Relaxed point defects in La2NiGa (P21/m)

Each is one defect in a periodic cell, named by the atoms that it adds and removes. Nearby atoms may have rearranged, and its site needn't be the most stable one. Unless it was free, the lattice is the bulk crystal's, which may come from another functional.

One interstitial Be atom (BeGa16La32Ni16), relaxed in r2SCAN with the lattice free:
65
Lattice="-9.5441 0.0328 -8.5742 10.8334 -9.0721 0.0626 -10.5958 -8.7692 -0.2734" pbc="T T T"
La -8.111 -14.481 -7.962
La -13.501 -9.902 -7.984
La -8.211 -9.99 -7.891
La -13.512 -5.417 -7.911
La -8.097 -5.609 -7.821
La -2.839 -5.587 -7.786
La -8.297 -1.08 -7.785
La -3.066 -9.797 -7.649
Ni -10.556 -14.371 -7.111
Ni -5.174 -14.438 -7.067
Ni -15.958 -9.811 -7.091
Ni -5.523 -9.974 -6.967
Ni 0.006 -10.015 -6.955
Ni -10.655 -9.889 -7.01
Ni -10.552 -5.479 -6.924
Ni -5.278 -5.5 -6.867
Ga -5.946 -16.663 -6.561
Ga -0.63 -12.291 -6.55
Ga -11.333 -12.14 -6.621
Ga -6 -12.256 -6.51
Ga -11.445 -7.678 -6.493
Ga -6.092 -7.72 -6.427
Ga -6.132 -3.278 -6.418
Ga -0.759 -7.81 -6.339
La -8.719 -12.18 -5.03
La -14.181 -7.738 -4.967
La -3.391 -12.281 -4.901
La -8.827 -7.766 -4.884
La -8.879 -3.312 -4.91
La -3.473 -3.339 -4.884
La 1.888 -7.917 -4.792
La -3.53 -7.704 -4.763
La -5.838 -14.451 -4.117
La -0.5 -14.506 -4.05
La -11.321 -10.018 -4.051
La -0.562 -10.075 -4.026
La -5.925 -10.018 -4.02
La -0.579 -5.637 -3.957
La -5.933 -5.486 -3.975
La 4.776 -10.136 -3.89
Ga -3.228 -14.539 -2.502
Ga -8.644 -9.929 -2.502
Ga -8.718 -5.532 -2.471
Ga 2.013 -10.143 -2.354
Ga -3.297 -10.035 -2.446
Ga -3.308 -5.56 -2.376
Ga 2.03 -5.733 -2.324
Ga -3.505 -1.145 -2.226
Ni -4.007 -12.286 -2.003
Ni -9.522 -7.758 -1.977
Ni 1.303 -12.388 -1.905
Ni 1.2 -7.926 -1.852
Ni -4.08 -7.803 -1.886
Ni 1.489 -3.455 -1.876
Be -3.777 -3.367 -1.842
Ni 6.524 -7.968 -1.744
La -1.155 -16.835 -1.068
La -1.154 -12.284 -1.076
La -6.454 -12.197 -1.127
La -6.561 -7.699 -1.065
La -1.236 -7.85 -0.97
La -0.869 -3.715 -0.995
La 4.111 -12.322 -0.939
La 4.065 -7.884 -0.927
Ni -2.681 -2.26 -0.183
